Relaxed structures: MgSn2As2

The outermost plane of Sn on both faces of a (11-20) film of MgSn2As2 was replaced by Zn, Ge or Pb. The film has 20 atoms in its cell. They relaxed, at the in-plane lattice that an earlier step gave it.

A (11-20) film of MgSn2As2, about 8 Å thick (on the ordered crystal's own axes), relaxed in PBEsol:
20
Lattice="8.6889 0.0001 0 -1.8766 6.7374 0 0 0 19.0548" pbc="T T F"
As 6.971 0.945 6.37
As -0.158 5.793 6.37
Sn 2.577 1.631 6.551
Sn 4.235 5.107 6.551
Mg -0.938 3.369 7.227
Sn 5.108 1.467 8.179
Sn 1.704 5.27 8.179
Mg 0 0 8.253
As 1.161 2.617 8.717
As 5.651 4.12 8.717
As 6.59 0.751 10.338
As 0.223 5.986 10.338
Mg -0.938 3.369 10.802
Sn 2.642 1.902 10.876
Sn 4.17 4.836 10.876
Mg 0 0 11.828
Sn 5.174 1.738 12.504
Sn 1.639 4.999 12.504
As 0.78 2.424 12.685
As 6.032 4.314 12.685

A (11-20) film of MgSn2As2, about 8 Å thick (on the ordered crystal's own axes), relaxed in r2SCAN:
20
Lattice="8.6889 0.0001 0 -1.8766 6.7374 0 0 0 19.0548" pbc="T T F"
As 6.945 0.98 6.353
As -0.133 5.757 6.353
Sn 2.608 1.585 6.493
Sn 4.204 5.152 6.493
Mg -0.938 3.369 7.24
Mg 0 0 8.177
Sn 5.123 1.488 8.191
Sn 1.689 5.25 8.191
As 1.178 2.581 8.674
As 5.634 4.156 8.674
As 6.573 0.788 10.381
As 0.24 5.95 10.381
Sn 2.628 1.881 10.864
Mg -0.938 3.369 10.877
Sn 4.185 4.856 10.864
Mg 0 0 11.815
Sn 5.142 1.784 12.562
Sn 1.67 4.954 12.562
As 0.805 2.388 12.701
As 6.007 4.349 12.701

A (11-20) film of MgSn2As2, about 8 Å thick (on the ordered crystal's own axes), with Zn for the outermost Sn, relaxed in PBEsol:
20
Lattice="8.6889 0.0001 0 -1.8766 6.7374 0 0 0 19.3311" pbc="T T F"
As 6.959 0.975 6.463
As -0.147 5.762 6.463
Zn 2.47 1.078 7.529
Mg -0.938 3.369 7.461
Zn 4.342 5.66 7.529
Sn 5.027 1.582 8.189
Sn 1.785 5.155 8.189
Mg 0 0 8.367
As 1.228 2.621 8.944
As 5.584 4.117 8.944
As 6.522 0.748 10.387
As 0.29 5.99 10.387
Mg -0.938 3.369 10.964
Sn 2.724 1.786 11.143
Sn 4.089 4.951 11.143
Zn 5.28 2.291 11.802
Zn 1.532 4.446 11.802
Mg 0 0 11.87
As 0.792 2.393 12.868
As 6.021 4.344 12.868

A (11-20) film of MgSn2As2, about 8 Å thick (on the ordered crystal's own axes), with Zn for the outermost Sn, relaxed in r2SCAN:
20
Lattice="8.6889 0.0001 0 -1.8766 6.7374 0 0 0 19.3311" pbc="T T F"
As 6.924 0.973 6.44
As -0.111 5.765 6.44
Mg -0.938 3.369 7.404
Zn 2.511 1.092 7.494
Zn 4.301 5.646 7.494
Sn 5.058 1.598 8.202
Sn 1.754 5.139 8.202
Mg 0 0 8.274
As 1.204 2.594 8.897
As 5.608 4.144 8.897
As 6.546 0.775 10.434
As 0.266 5.963 10.434
Sn 2.692 1.77 11.129
Mg -0.938 3.369 11.057
Sn 4.12 4.967 11.129
Zn 5.239 2.277 11.838
Zn 1.573 4.461 11.838
Mg 0 0 11.927
As 0.827 2.396 12.892
As 5.985 4.341 12.892

A (11-20) film of MgSn2As2, about 8 Å thick (on the ordered crystal's own axes), with Ge for the outermost Sn, relaxed in PBEsol:
20
Lattice="8.6889 0.0001 0 -1.8766 6.7374 0 0 0 19.3311" pbc="T T F"
As 6.899 0.861 6.578
As -0.087 5.877 6.578
Ge 2.623 1.501 6.884
Ge 4.189 5.237 6.884
Mg -0.938 3.369 7.387
Mg 0 0 8.399
Sn 5.05 1.478 8.363
Sn 1.762 5.26 8.363
As 1.204 2.566 8.768
As 5.608 4.171 8.768
As 6.546 0.803 10.564
As 0.266 5.935 10.564
Mg -0.938 3.369 10.932
Sn 2.7 1.891 10.968
Sn 4.112 4.846 10.968
Mg 0 0 11.944
Ge 5.128 1.868 12.447
Ge 1.685 4.869 12.447
As 0.851 2.508 12.753
As 5.961 4.23 12.753

A (11-20) film of MgSn2As2, about 8 Å thick (on the ordered crystal's own axes), with Ge for the outermost Sn, relaxed in r2SCAN:
20
Lattice="8.6889 0.0001 0 -1.8766 6.7374 0 0 0 19.3311" pbc="T T F"
As 6.858 0.882 6.54
As -0.045 5.856 6.54
Ge 2.654 1.49 6.842
Ge 4.158 5.248 6.842
Mg -0.938 3.369 7.382
Mg 0 0 8.274
Sn 5.07 1.497 8.368
Sn 1.742 5.24 8.368
As 1.211 2.534 8.733
As 5.601 4.203 8.733
As 6.54 0.835 10.598
As 0.273 5.903 10.598
Sn 2.681 1.871 10.964
Sn 4.132 4.866 10.964
Mg -0.938 3.369 11.057
Mg 0 0 11.949
Ge 5.097 1.879 12.489
Ge 1.716 4.858 12.489
As 0.893 2.487 12.791
As 5.919 4.251 12.791

A (11-20) film of MgSn2As2, about 8 Å thick (on the ordered crystal's own axes), with Pb for the outermost Sn, relaxed in PBEsol:
20
Lattice="8.6889 0.0001 0 -1.8766 6.7374 0 0 0 19.3311" pbc="T T F"
As 7.005 1.044 6.449
As -0.193 5.694 6.449
Pb 2.504 1.626 6.592
Pb 4.308 5.112 6.592
Mg -0.938 3.369 7.484
Sn 5.112 1.488 8.263
Sn 1.7 5.249 8.263
Mg 0 0 8.36
As 1.182 2.618 8.926
As 5.63 4.119 8.926
As 6.569 0.75 10.405
As 0.244 5.987 10.405
Mg -0.938 3.369 10.971
Sn 2.639 1.881 11.068
Sn 4.174 4.857 11.068
Mg 0 0 11.847
Pb 5.246 1.743 12.739
Pb 1.566 4.994 12.739
As 0.745 2.325 12.882
As 6.067 4.413 12.882

A (11-20) film of MgSn2As2, about 8 Å thick (on the ordered crystal's own axes), with Pb for the outermost Sn, relaxed in r2SCAN:
20
Lattice="8.6889 0.0001 0 -1.8766 6.7374 0 0 0 19.3311" pbc="T T F"
As 6.972 1.049 6.452
Pb 2.572 1.606 6.542
Pb 4.241 5.132 6.542
As -0.16 5.689 6.452
Mg -0.938 3.369 7.439
Mg 0 0 8.307
Sn 5.137 1.494 8.306
Sn 1.675 5.243 8.306
As 1.174 2.594 8.863
As 5.638 4.144 8.863
As 6.576 0.775 10.468
As 0.236 5.962 10.468
Sn 2.614 1.875 11.025
Mg -0.938 3.369 11.024
Sn 4.199 4.863 11.025
Mg 0 0 11.892
Pb 5.179 1.763 12.789
Pb 1.633 4.975 12.789
As 0.778 2.32 12.879
As 6.034 4.417 12.879
